Relaxed point defects in Mg2Mo3O8 (P63mc)

Each is one defect in a periodic cell, named by the atoms that it adds and removes. Nearby atoms may have rearranged, and its site needn't be the most stable one. Unless it was free, the lattice is the bulk crystal's, which may come from another functional.

One Mo vacancy (Mg12Mo17O48, charge -2), loosely relaxed in r2SCAN:
77
Lattice="0 0 9.9232 8.6305 4.9828 0 0 9.9657 0" pbc="T T T"
Mg 2.832 1.686 0.188
Mg 0.012 6.647 0.15
Mg 5.756 6.631 0.151
O 1.412 5.816 1.322
O 4.307 5.808 1.299
O 7.175 5.834 1.321
O 5.543 8.273 1.329
O 7.117 10.987 1.33
O 8.627 13.294 1.299
O 2.883 3.313 1.352
O 5.733 3.334 1.432
O 2.854 8.315 1.432
O 1.449 10.792 1.351
O 4.263 10.827 1.377
O 0.132 3.245 1.453
Mo 4.553 9.183 2.405
Mo 5.834 11.396 2.404
Mo 1.544 4.278 2.547
Mo 4.121 4.271 2.48
Mo 7.378 4.27 2.502
Mo 2.867 6.42 2.501
Mo 8.574 6.485 2.544
Mo 1.237 9.24 2.478
O 2.891 9.807 3.615
O 4.457 12.523 3.617
O 1.388 2.518 3.659
O 5.751 4.859 3.66
O 1.543 7.536 3.661
O 4.219 7.536 3.66
O 5.689 10.002 3.73
O 7.09 12.506 3.661
O 0.206 4.861 3.759
O 7.399 7.352 3.758
O 2.905 4.995 3.925
O 0.002 9.934 3.923
Mg 0.001 6.619 4.42
Mg 5.773 6.652 4.419
Mg 2.924 11.597 4.384
Mg 2.879 8.303 5.036
Mg 8.604 8.317 4.998
Mg 5.754 13.284 5.036
O 0.004 1.689 6.31
O 1.414 4.133 6.31
O 4.325 4.141 6.293
O 7.176 4.152 6.292
O 2.868 6.655 6.292
O 1.453 9.131 6.294
O 4.302 9.132 6.291
O 7.191 9.135 6.296
O 5.749 11.637 6.292
O 5.745 6.647 6.405
O 2.883 11.622 6.383
O 8.623 11.632 6.405
Mo 2.87 3.527 7.449
Mo 1.612 5.701 7.45
Mo 4.128 5.708 7.45
Mo 7.375 5.717 7.45
Mo 8.627 13.504 7.448
Mo 1.258 0.733 7.452
Mo 5.751 8.513 7.455
Mo 4.49 10.694 7.455
Mo 7.011 10.694 7.457
O 1.538 2.433 8.606
O 5.749 5.107 8.604
O 1.328 7.415 8.604
O 4.412 7.411 8.605
O 7.079 7.42 8.621
O 2.878 10.095 8.614
O 8.621 10.09 8.622
O 4.203 12.391 8.613
O 7.295 12.403 8.605
O 0 0.006 8.865
O 2.872 4.978 8.865
O 5.749 9.968 8.873
Mg 5.747 3.327 9.417
Mg 2.868 8.307 9.418
Mg 8.625 8.307 9.488

One Mo vacancy (Mg12Mo17O48, charge -1, atomic moments summing to 0.9 μB), loosely relaxed in r2SCAN:
77
Lattice="0 0 9.9232 8.6305 4.9828 0 0 9.9657 0" pbc="T T T"
Mg 0.012 6.644 0.132
Mg 5.738 6.631 0.125
Mg 2.833 1.676 0.183
O 1.414 5.816 1.324
O 4.311 5.797 1.302
O 7.153 5.852 1.33
O 5.564 8.27 1.329
O 7.13 10.973 1.329
O 8.628 13.286 1.317
O 2.877 3.305 1.353
O 5.752 3.339 1.43
O 2.856 8.314 1.427
O 1.459 10.771 1.431
O 4.272 10.824 1.379
O 0.107 3.214 1.456
Mo 4.575 9.184 2.4
Mo 5.846 11.391 2.395
Mo 4.115 4.25 2.472
Mo 7.376 4.28 2.484
Mo 2.879 6.416 2.492
Mo 1.275 9.21 2.479
Mo 1.543 4.292 2.556
Mo 8.504 6.574 2.567
O 5.775 4.861 3.64
O 1.539 7.543 3.648
O 2.893 9.805 3.611
O 4.459 12.527 3.616
O 7.109 12.531 3.64
O 1.36 2.523 3.652
O 4.216 7.537 3.65
O 5.709 9.997 3.726
O 0.191 4.852 3.752
O 7.368 7.347 3.773
O 2.905 4.991 3.919
O 0.079 9.976 3.888
Mg 5.722 6.629 4.45
Mg 2.917 11.602 4.386
Mg 8.628 11.6 4.428
Mg 5.754 13.279 5.043
Mg 2.884 8.309 5.05
Mg 8.617 8.332 5.05
O 0.001 1.687 6.307
O 1.418 4.133 6.314
O 4.324 4.141 6.292
O 7.181 4.156 6.282
O 2.867 6.652 6.288
O 1.452 9.133 6.294
O 4.301 9.132 6.291
O 7.189 9.134 6.293
O 5.749 11.637 6.289
O 5.744 6.647 6.409
O 2.879 11.623 6.384
O 8.623 11.63 6.403
Mo 4.127 5.705 7.45
Mo 8.627 13.502 7.445
Mo 1.257 0.733 7.453
Mo 2.873 3.525 7.454
Mo 1.614 5.703 7.451
Mo 7.373 5.714 7.451
Mo 5.749 8.517 7.456
Mo 4.49 10.694 7.454
Mo 7.007 10.694 7.457
O 1.537 2.429 8.618
O 5.749 5.107 8.604
O 1.324 7.413 8.605
O 4.412 7.41 8.603
O 7.074 7.418 8.62
O 2.873 10.097 8.622
O 8.62 10.091 8.621
O 4.2 12.388 8.615
O 7.296 12.402 8.604
O 2.873 4.981 8.867
O 8.629 4.985 8.867
O 5.748 9.969 8.875
Mg 5.746 3.324 9.405
Mg 2.869 8.303 9.4
Mg 8.617 8.309 9.462

One interstitial Mg atom (Mg13Mo18O48, charge +1, atomic moments summing to 0.9 μB), loosely relaxed in r2SCAN:
79
Lattice="0 0 9.9232 8.6305 4.9828 0 0 9.9657 0" pbc="T T T"
Mg 2.754 1.647 0.136
Mg 0.04 6.6 0.148
Mg 5.686 6.725 0.136
O 1.374 0.811 1.305
O 2.842 3.297 1.325
O 7.137 5.737 1.268
O 1.409 5.807 1.329
O 4.301 5.824 1.325
O 5.712 8.341 1.304
O 4.332 10.844 1.278
O 7.101 10.829 1.272
O 8.538 13.322 1.273
O 2.84 8.31 1.434
O 8.587 8.299 1.436
O 5.777 13.251 1.405
Mo 1.591 4.242 2.486
Mo 4.102 4.253 2.47
Mo 2.856 6.431 2.484
Mo 8.577 6.426 2.496
Mo 1.216 9.239 2.494
Mo 6.972 9.242 2.494
Mo 4.457 9.254 2.497
Mo 7.339 4.242 2.626
Mo 5.733 11.422 2.629
O 1.286 2.55 3.635
O 1.519 7.529 3.634
O 4.17 7.543 3.632
O 7.249 7.537 3.626
O 2.836 9.847 3.632
O 8.605 9.836 3.635
O 4.371 2.57 3.685
O 5.696 4.86 3.681
O 7.076 12.505 3.724
O 2.856 4.972 3.897
O 0.002 0.023 3.956
O 5.715 9.916 3.956
Mg 2.818 1.66 4.434
Mg 0.006 6.618 4.446
Mg 5.705 6.66 4.433
Mg 5.696 3.331 5.11
Mg 2.847 8.285 5.071
Mg 8.613 8.307 5.07
O 1.429 4.129 6.31
O 4.31 4.134 6.331
O 7.155 4.143 6.271
O 2.873 6.629 6.311
O 8.614 6.657 6.266
O 1.407 9.116 6.27
O 4.276 9.11 6.266
O 7.173 9.141 6.27
O 5.725 11.63 6.273
O 2.834 1.644 6.393
O 5.729 6.657 6.392
O 8.61 11.617 6.4
Mo 1.227 0.721 7.448
Mo 7.337 5.724 7.4
Mo 5.723 8.511 7.446
Mo 4.445 10.683 7.401
Mo 6.994 10.684 7.418
Mo 8.61 13.486 7.416
Mo 2.873 3.512 7.486
Mo 1.612 5.691 7.456
Mo 4.132 5.689 7.487
O 1.497 2.411 8.602
O 5.794 5.154 8.63
O 1.281 7.412 8.599
O 4.396 7.432 8.602
O 7.057 7.439 8.577
O 2.82 10.068 8.579
O 8.587 10.102 8.601
O 4.169 12.304 8.632
O 7.219 12.421 8.715
O 2.855 4.974 8.892
O 8.578 4.973 8.859
O 5.718 9.984 8.859
Mg 2.834 8.298 9.402
Mg 8.596 8.313 9.403
Mg 7.018 4.167 9.856
Mg 5.637 11.736 9.861

One interstitial Mo atom (Mg12Mo19O48, charge +4), loosely relaxed in r2SCAN:
79
Lattice="0 0 9.9232 8.6305 4.9828 0 0 9.9657 0" pbc="T T T"
Mg 2.83 1.675 0.147
Mg 5.765 6.613 0.097
Mg 0.006 6.684 0.096
O 2.859 3.293 1.337
O 1.455 5.822 1.286
O 4.348 5.784 1.302
O 5.813 8.314 1.251
O 4.297 10.779 1.268
O 7.223 10.846 1.268
O 1.414 0.875 1.389
O 0.011 3.332 1.416
O 7.187 5.803 1.38
O 0.041 8.329 1.381
O 2.919 8.297 1.394
O 5.792 13.287 1.402
Mo 2.914 6.425 2.445
Mo 4.563 9.188 2.373
Mo 7.048 9.303 2.44
Mo 5.743 11.441 2.39
Mo 4.134 4.232 2.472
Mo 1.636 4.303 2.453
Mo 8.563 6.534 2.513
Mo 1.327 9.239 2.461
Mo 7.346 14.181 2.548
O 5.705 4.849 3.607
O 0.019 4.882 3.616
O 1.614 7.563 3.615
O 4.246 7.582 3.597
O 7.303 7.64 3.61
O 4.498 12.476 3.624
O 7.103 12.537 3.611
O 1.34 2.492 3.715
O 2.852 9.939 3.761
O 5.734 9.989 3.845
O 2.886 5.001 3.873
O 8.048 5.26 4.115
Mg 5.796 6.632 4.416
Mg 0.046 6.676 4.403
Mo 1.26 0.798 4.646
Mg 4.252 10.949 4.849
Mg 5.749 3.401 5.077
Mg 2.935 8.146 5.082
Mg 8.551 8.482 5.105
O 1.347 9.231 6.086
O 0.035 1.61 6.154
O 4.277 9.194 6.231
O 5.65 11.608 6.241
O 1.39 4.146 6.258
O 4.298 4.134 6.265
O 7.151 4.146 6.307
O 2.853 6.624 6.286
O 7.132 9.159 6.288
O 2.799 11.525 6.252
O 5.738 6.643 6.381
O 8.59 11.636 6.37
Mo 2.841 3.515 7.386
Mo 1.583 5.682 7.427
Mo 4.113 5.681 7.43
Mo 7.335 5.722 7.439
Mo 5.702 8.505 7.437
Mo 6.97 10.717 7.439
Mo 8.604 13.472 7.426
Mo 1.246 0.726 7.535
Mo 4.446 10.682 7.541
O 1.311 7.428 8.53
O 7.089 7.418 8.529
O 1.495 2.403 8.576
O 4.15 2.407 8.598
O 5.765 5.106 8.571
O 4.422 7.391 8.569
O 2.819 10.044 8.618
O 8.586 10.121 8.569
O 7.275 12.431 8.554
O 2.846 4.932 8.83
O 8.577 4.957 8.865
O 5.748 9.953 8.879
Mg 5.71 3.324 9.373
Mg 2.871 8.243 9.373
Mg 8.604 8.343 9.377

One interstitial Mo atom (Mg12Mo19O48, charge +5, atomic moments summing to 0.9 μB), loosely relaxed in r2SCAN:
79
Lattice="0 0 9.9232 8.6305 4.9828 0 0 9.9657 0" pbc="T T T"
Mg 2.843 1.687 0.146
Mg 5.742 6.627 0.093
Mg 0.002 6.657 0.093
O 2.865 3.302 1.344
O 1.437 5.812 1.312
O 4.324 5.793 1.312
O 7.194 5.815 1.337
O 0.025 8.327 1.343
O 5.773 8.297 1.268
O 4.308 10.787 1.266
O 7.222 10.797 1.269
O 1.448 0.852 1.379
O 0.003 3.292 1.429
O 5.8 3.35 1.397
O 2.845 8.336 1.424
Mo 4.531 9.209 2.389
Mo 7.031 9.261 2.443
Mo 5.756 11.427 2.389
Mo 4.12 4.236 2.483
Mo 1.627 4.279 2.477
Mo 2.893 6.425 2.453
Mo 8.6 6.484 2.473
Mo 1.289 9.217 2.482
Mo 7.311 14.183 2.488
O 5.769 4.87 3.598
O 7.313 7.545 3.617
O 1.556 7.592 3.629
O 4.2 7.583 3.597
O 8.62 9.848 3.608
O 4.517 12.493 3.623
O 7.109 12.537 3.568
O 1.32 2.521 3.719
O 2.876 9.925 3.76
O 5.747 9.977 3.848
O 8.462 4.92 3.946
O 2.882 5.006 3.886
Mg 0.011 6.647 4.415
Mg 5.73 6.667 4.41
Mo 1.367 0.873 4.797
Mg 4.3 10.945 4.841
Mg 5.76 3.416 5.087
Mg 2.922 8.162 5.093
Mg 8.528 8.47 5.096
O 0.006 1.62 6.154
O 1.39 9.22 6.155
O 4.277 9.214 6.23
O 2.779 11.536 6.199
O 5.653 11.621 6.244
O 1.379 4.155 6.256
O 4.296 4.155 6.261
O 7.171 4.165 6.304
O 2.842 6.632 6.283
O 7.124 9.171 6.289
O 5.731 6.657 6.376
O 8.583 11.649 6.378
Mo 2.836 3.536 7.383
Mo 1.574 5.69 7.424
Mo 4.105 5.698 7.424
Mo 7.319 5.75 7.441
Mo 5.692 8.521 7.437
Mo 6.967 10.726 7.444
Mo 8.613 13.475 7.437
Mo 1.238 0.731 7.564
Mo 4.45 10.694 7.551
O 1.307 7.434 8.536
O 7.082 7.434 8.523
O 1.496 2.417 8.578
O 4.146 2.422 8.59
O 5.761 5.12 8.559
O 4.411 7.405 8.568
O 2.817 10.062 8.627
O 8.58 10.125 8.569
O 7.274 12.439 8.553
O 2.842 4.944 8.825
O 8.542 4.971 8.871
O 5.74 9.965 8.884
Mg 5.706 3.338 9.354
Mg 2.86 8.26 9.39
Mg 8.6 8.349 9.383

One interstitial Mo atom (Mg12Mo19O48, charge +3, atomic moments summing to 0.9 μB), loosely relaxed in r2SCAN:
79
Lattice="0 0 9.9232 8.6305 4.9828 0 0 9.9657 0" pbc="T T T"
Mg 5.756 6.622 0.108
Mg 0.007 6.68 0.108
Mg 2.837 1.675 0.15
O 2.86 3.296 1.323
O 1.453 5.813 1.293
O 4.34 5.778 1.297
O 5.797 8.321 1.257
O 4.3 10.782 1.266
O 7.215 10.848 1.266
O 1.412 0.879 1.367
O 0.002 3.339 1.406
O 7.175 5.813 1.368
O 0.031 8.331 1.366
O 2.932 8.282 1.39
O 5.785 13.28 1.399
Mo 2.91 6.418 2.447
Mo 1.327 9.242 2.445
Mo 4.543 9.198 2.395
Mo 7.04 9.303 2.443
Mo 5.74 11.443 2.396
Mo 4.131 4.227 2.47
Mo 1.63 4.278 2.465
Mo 8.569 6.528 2.506
Mo 7.351 14.196 2.54
O 5.691 4.842 3.608
O 0.006 4.904 3.609
O 1.615 7.547 3.609
O 4.26 7.554 3.594
O 7.288 7.654 3.599
O 4.49 12.473 3.625
O 7.099 12.545 3.62
O 1.304 2.538 3.689
O 2.902 9.898 3.733
O 2.886 4.99 3.876
O 5.732 9.996 3.853
O 8.026 5.295 4.111
Mg 5.814 6.622 4.408
Mg 0.042 6.688 4.397
Mo 1.247 0.766 4.659
Mg 4.234 10.947 4.845
Mg 5.756 3.398 5.068
Mg 2.939 8.159 5.055
Mg 8.57 8.463 5.076
O 1.371 9.191 6.142
O 0.026 1.649 6.215
O 4.284 9.193 6.231
O 5.648 11.604 6.236
O 4.304 4.132 6.264
O 7.149 4.147 6.319
O 1.395 4.151 6.256
O 2.859 6.631 6.279
O 7.147 9.156 6.281
O 2.812 11.528 6.268
O 5.742 6.644 6.379
O 8.592 11.637 6.37
Mo 2.843 3.516 7.385
Mo 1.588 5.688 7.422
Mo 4.115 5.682 7.425
Mo 7.338 5.722 7.448
Mo 5.713 8.509 7.432
Mo 6.971 10.713 7.434
Mo 8.606 13.476 7.435
Mo 1.244 0.724 7.528
Mo 4.45 10.678 7.537
O 1.31 7.423 8.542
O 7.082 7.421 8.545
O 1.503 2.405 8.584
O 4.161 2.408 8.595
O 5.753 5.111 8.579
O 4.421 7.396 8.562
O 2.828 10.047 8.626
O 8.592 10.119 8.566
O 7.273 12.417 8.561
O 2.848 4.938 8.825
O 8.58 4.961 8.878
O 5.756 9.951 8.88
Mg 5.718 3.327 9.377
Mg 2.872 8.244 9.377
Mg 8.605 8.341 9.377

O in place of one Mg atom (Mg11Mo18O49, charge +2), loosely relaxed in r2SCAN:
78
Lattice="0 0 9.9232 8.6305 4.9828 0 0 9.9657 0" pbc="T T T"
O 0.023 3.337 0.135
Mg 5.813 6.675 0.122
Mg 2.834 1.715 0.17
Mg 0.029 6.581 0.169
O 4.356 5.834 1.324
O 7.199 5.793 1.33
O 0.009 8.273 1.328
O 5.743 8.317 1.324
O 1.446 10.789 1.344
O 4.294 10.816 1.328
O 7.194 10.803 1.34
O 2.897 3.333 1.364
O 1.46 5.822 1.362
O 2.881 8.306 1.432
O 5.761 13.285 1.43
O 0.059 3.338 1.527
Mo 1.656 4.278 2.53
Mo 4.174 4.28 2.496
Mo 8.626 6.406 2.51
Mo 2.919 6.453 2.496
Mo 1.263 9.218 2.484
Mo 4.478 9.249 2.487
Mo 6.986 9.249 2.506
Mo 5.742 11.428 2.484
Mo 7.374 14.195 2.489
O 1.333 2.555 3.646
O 0.004 4.855 3.645
O 7.301 7.535 3.635
O 5.77 4.842 3.651
O 1.556 7.542 3.654
O 4.204 7.555 3.65
O 2.87 9.832 3.655
O 4.438 12.521 3.655
O 7.074 12.514 3.657
O 2.921 5.003 3.925
O 0.005 9.939 3.912
O 5.736 9.978 3.911
Mg 0.003 6.642 4.393
Mg 5.75 6.639 4.394
Mg 2.88 11.627 4.392
Mg 0.018 3.329 5.05
Mg 2.837 8.315 5.085
Mg 5.745 13.244 5.091
O 8.617 6.644 6.227
O 7.19 9.123 6.225
O 4.336 4.148 6.273
O 1.445 4.157 6.273
O 2.889 6.661 6.266
O 4.254 9.102 6.32
O 7.141 14.086 6.315
O 5.762 6.652 6.352
O 2.887 11.608 6.364
O 8.605 11.643 6.365
O 1.411 9.116 6.466
O 5.717 11.602 6.483
Mo 2.91 3.561 7.418
Mo 1.667 5.728 7.412
Mo 4.16 5.722 7.438
Mo 7.35 5.738 7.42
Mo 5.771 8.478 7.416
Mo 1.223 0.893 7.488
Mo 7.155 10.573 7.495
Mo 4.381 10.653 7.46
Mo 8.552 13.43 7.459
O 7.009 7.377 8.43
O 1.556 2.382 8.475
O 8.597 10.119 8.476
O 4.155 2.432 8.604
O 5.764 5.103 8.581
O 1.311 7.367 8.602
O 4.426 7.425 8.577
O 2.902 10.086 8.6
O 7.313 12.411 8.593
O 2.888 4.992 8.841
O 0.093 9.894 8.821
O 5.736 10.11 8.81
Mg 5.718 3.316 9.401
Mg 2.856 8.269 9.406

O in place of one Mg atom (Mg11Mo18O49, charge +1, atomic moments summing to 2.8 μB), loosely relaxed in r2SCAN:
78
Lattice="0 0 9.9232 8.6305 4.9828 0 0 9.9657 0" pbc="T T T"
Mg 2.834 1.699 0.126
Mg 0.009 6.604 0.14
Mg 5.798 6.669 0.115
O 8.612 8.358 0.144
O 1.448 5.816 1.348
O 4.348 5.833 1.327
O 7.192 5.807 1.34
O 5.742 8.311 1.347
O 1.438 10.791 1.336
O 4.285 10.818 1.328
O 8.629 13.255 1.331
O 2.893 3.326 1.352
O 5.758 3.323 1.431
O 2.874 8.307 1.429
O 7.19 10.803 1.354
O 8.619 8.364 1.522
Mo 0 1.413 2.519
Mo 1.659 4.274 2.525
Mo 4.163 4.274 2.491
Mo 2.901 6.446 2.487
Mo 1.255 9.222 2.485
Mo 4.47 9.255 2.49
Mo 6.972 9.258 2.527
Mo 5.731 11.43 2.489
Mo 7.372 14.205 2.491
O 1.334 2.553 3.643
O 1.553 7.539 3.646
O 7.3 7.536 3.645
O 4.201 7.551 3.644
O 2.862 9.832 3.649
O 4.431 2.564 3.654
O 5.767 4.848 3.65
O 0.002 4.857 3.653
O 7.073 12.519 3.657
O 2.914 5.007 3.918
O 0.002 9.936 3.916
O 5.71 9.992 3.921
Mg 0.002 6.645 4.411
Mg 5.745 6.642 4.409
Mg 2.882 11.625 4.408
Mg 0.012 3.327 5.063
Mg 2.86 8.301 5.091
Mg 5.757 13.264 5.111
O 8.624 6.638 6.212
O 7.193 9.116 6.243
O 4.334 4.144 6.277
O 1.448 4.15 6.254
O 2.896 6.649 6.28
O 4.286 9.117 6.296
O 7.165 14.099 6.347
O 5.762 6.647 6.358
O 1.453 9.124 6.372
O 2.887 11.601 6.36
O 5.762 11.614 6.411
O 8.622 11.634 6.371
Mo 1.236 0.816 7.446
Mo 2.887 3.529 7.423
Mo 1.643 5.699 7.419
Mo 4.158 5.703 7.445
Mo 7.37 5.774 7.439
Mo 5.763 8.489 7.416
Mo 7.114 10.615 7.481
Mo 4.431 10.667 7.459
Mo 8.613 13.451 7.455
O 1.597 2.352 8.47
O 7.031 7.355 8.473
O 8.616 10.154 8.505
O 5.755 5.105 8.597
O 1.326 7.407 8.595
O 4.431 7.418 8.589
O 2.9 10.076 8.597
O 4.196 12.385 8.6
O 7.311 12.401 8.598
O 2.871 4.971 8.846
O 0.005 9.919 8.844
O 5.758 10.022 8.841
Mg 5.744 3.32 9.39
Mg 2.881 8.284 9.397

O in place of one Mg atom (Mg11Mo18O49, charge -1, atomic moments summing to 0.9 μB), loosely relaxed in r2SCAN:
78
Lattice="0 0 9.9232 8.6305 4.9828 0 0 9.9657 0" pbc="T T T"
Mg 2.831 1.691 0.116
Mg 0.004 6.587 0.115
Mg 5.772 6.648 0.206
O 1.434 0.84 1.335
O 2.871 3.303 1.349
O 1.419 5.816 1.349
O 4.312 5.811 1.332
O 4.292 10.797 1.323
O 7.199 10.788 1.335
O 8.621 13.265 1.324
O 5.751 3.32 1.44
O 7.144 5.797 1.403
O 2.875 8.303 1.439
O 5.718 8.267 1.4
O 0.015 3.329 1.611
Mo 0.002 1.46 2.511
Mo 1.604 4.247 2.506
Mo 4.128 4.258 2.501
Mo 2.875 6.429 2.501
Mo 1.246 9.233 2.487
Mo 7.02 9.237 2.508
Mo 4.478 9.254 2.509
Mo 5.742 11.41 2.488
Mo 7.377 14.197 2.51
O 1.335 2.547 3.678
O 4.416 2.549 3.654
O 5.745 4.843 3.67
O 1.539 7.532 3.654
O 4.189 7.539 3.669
O 7.291 7.532 3.682
O 2.859 9.838 3.656
O 8.626 9.848 3.676
O 7.071 12.504 3.657
O 2.876 4.982 3.921
O 0.006 9.944 3.917
O 5.739 9.98 3.916
Mg 5.736 6.635 4.424
Mg 2.875 11.62 4.445
Mg 8.624 11.63 4.444
Mg 0.006 3.328 5.089
Mg 5.74 3.316 5.085
Mg 2.862 8.301 5.086
O 0.028 1.631 6.207
O 4.274 9.211 6.242
O 7.177 9.181 6.207
O 7.233 14.051 6.243
O 1.449 4.163 6.268
O 4.347 4.161 6.323
O 2.899 6.673 6.321
O 1.484 9.133 6.312
O 5.771 11.674 6.306
O 2.895 1.685 6.387
O 5.757 6.648 6.369
O 0.028 6.658 6.386
Mo 1.275 0.782 7.447
Mo 7.399 5.647 7.364
Mo 5.709 8.574 7.36
Mo 7.061 10.688 7.443
Mo 2.857 3.532 7.468
Mo 1.607 5.698 7.467
Mo 4.152 5.722 7.456
Mo 0.042 8.5 7.455
Mo 4.503 10.744 7.452
O 7.229 7.499 8.297
O 1.604 2.391 8.526
O 8.627 10.169 8.521
O 4.239 2.45 8.627
O 5.824 5.172 8.624
O 1.362 7.436 8.626
O 4.516 7.443 8.624
O 2.909 10.091 8.602
O 7.316 12.429 8.602
O 8.626 5.014 8.833
O 5.772 9.952 8.829
O 2.877 4.987 8.883
Mg 5.781 3.361 9.405
Mg 2.925 8.312 9.403
O 7.552 7.72 9.616

O in place of one Mo atom (Mg12Mo17O49, charge -2), loosely relaxed in r2SCAN:
78
Lattice="0 0 9.9232 8.6305 4.9828 0 0 9.9657 0" pbc="T T T"
Mg 5.75 6.587 0.112
Mg 0.049 6.677 0.112
Mg 2.872 1.661 0.216
O 5.195 8.187 1.108
O 7.026 11.327 1.125
O 1.369 5.788 1.324
O 4.265 5.82 1.284
O 7.174 5.882 1.326
O 8.596 13.322 1.286
O 2.89 3.313 1.354
O 1.449 10.785 1.354
O 0.161 3.225 1.464
O 5.681 3.397 1.456
O 2.767 8.328 1.457
O 4.278 10.816 1.493
Mo 4.108 4.296 2.469
Mo 7.353 4.321 2.48
Mo 2.802 6.413 2.478
Mo 4.546 9.102 2.468
Mo 1.209 9.238 2.471
O 6.424 9.568 2.479
Mo 5.89 11.439 2.468
Mo 1.541 4.251 2.564
Mo 8.592 6.499 2.562
O 4.481 2.701 3.603
O 2.776 9.717 3.603
O 1.463 2.473 3.668
O 5.774 4.893 3.66
O 1.526 7.496 3.664
O 4.249 7.555 3.651
O 7.089 12.473 3.658
O 0.221 4.825 3.792
O 7.436 7.358 3.791
O 2.9 5.014 3.92
O 8.613 14.91 3.922
O 5.01 10.394 3.96
Mg 3.105 11.494 4.347
Mg 0.016 6.584 4.441
Mg 5.811 6.654 4.439
Mg 0.051 3.29 5.036
Mg 5.774 3.34 5.057
Mg 2.867 8.277 5.059
O 0.051 1.667 6.326
O 1.454 4.105 6.325
O 4.355 4.107 6.295
O 2.906 6.616 6.276
O 1.498 9.123 6.298
O 4.327 9.103 6.297
O 7.225 9.117 6.275
O 5.789 11.632 6.299
O 7.231 14.106 6.278
O 0.041 6.629 6.402
O 5.785 6.617 6.4
O 2.929 11.597 6.385
Mo 4.169 5.675 7.444
Mo 0.047 8.499 7.443
Mo 5.792 8.49 7.444
Mo 7.053 10.671 7.447
Mo 2.91 3.494 7.461
Mo 1.659 5.681 7.454
Mo 7.414 5.691 7.453
Mo 1.31 10.683 7.463
Mo 4.532 10.671 7.455
O 4.443 7.37 8.546
O 1.576 2.412 8.628
O 0.03 5.093 8.617
O 5.791 5.058 8.605
O 1.393 7.404 8.607
O 7.112 7.395 8.616
O 2.927 10.072 8.634
O 4.248 12.362 8.63
O 7.345 12.399 8.551
O 2.915 4.96 8.867
O 0.038 9.945 8.865
O 5.796 9.941 8.865
Mg 5.819 13.223 9.446
Mg 0.017 3.314 9.493
Mg 2.973 8.28 9.45

O in place of one Mo atom (Mg12Mo17O49, charge -1, atomic moments summing to 0.9 μB), loosely relaxed in r2SCAN:
78
Lattice="0 0 9.9232 8.6305 4.9828 0 0 9.9657 0" pbc="T T T"
Mg 5.731 6.588 0.086
Mg 0.043 6.672 0.096
Mg 2.885 11.615 0.204
O 5.224 8.175 1.134
O 7.039 11.325 1.139
O 1.368 5.786 1.319
O 4.271 5.809 1.292
O 7.162 5.902 1.318
O 8.604 13.312 1.312
O 2.892 3.3 1.351
O 1.465 10.767 1.411
O 0.141 3.204 1.464
O 5.702 3.4 1.457
O 2.778 8.323 1.453
O 4.302 10.801 1.5
Mo 4.101 4.272 2.456
Mo 7.355 4.352 2.455
Mo 2.804 6.409 2.464
Mo 4.582 9.095 2.481
Mo 1.246 9.226 2.469
O 6.443 9.576 2.475
Mo 5.911 11.436 2.479
Mo 1.533 4.258 2.568
Mo 8.542 6.576 2.581
O 4.49 2.703 3.604
O 5.804 4.891 3.64
O 4.255 7.567 3.648
O 2.79 9.714 3.598
O 7.096 12.481 3.64
O 1.439 2.476 3.658
O 1.526 7.505 3.651
O 0.209 4.817 3.782
O 7.413 7.352 3.797
O 2.899 5.01 3.908
O 0.047 9.956 3.892
O 5.032 10.393 3.954
Mg 0.022 6.584 4.448
Mg 3.108 11.498 4.354
Mg 5.778 6.633 4.466
Mg 0.052 3.301 5.077
Mg 5.772 3.341 5.073
Mg 2.865 8.279 5.077
O 0.044 1.668 6.323
O 1.454 4.105 6.329
O 4.35 4.109 6.293
O 2.9 6.613 6.273
O 1.491 9.123 6.296
O 4.322 9.102 6.298
O 7.215 9.118 6.269
O 5.785 11.633 6.3
O 7.231 14.111 6.267
O 0.034 6.63 6.4
O 5.783 6.617 6.407
O 2.923 11.595 6.383
Mo 4.164 5.675 7.443
Mo 0.04 8.503 7.443
Mo 5.786 8.493 7.446
Mo 7.045 10.67 7.447
Mo 2.908 3.493 7.463
Mo 1.653 5.683 7.454
Mo 7.412 5.687 7.457
Mo 1.3 10.68 7.465
Mo 4.528 10.671 7.456
O 4.437 7.371 8.548
O 1.574 2.406 8.634
O 0.023 5.094 8.617
O 5.787 5.057 8.603
O 1.383 7.404 8.605
O 7.103 7.393 8.617
O 2.919 10.073 8.637
O 4.241 12.358 8.631
O 7.344 12.399 8.553
O 2.91 4.962 8.867
O 0.033 9.942 8.874
O 5.791 9.942 8.868
Mg 2.957 8.279 9.43
Mg 5.809 13.223 9.432
Mg 0.012 3.312 9.466
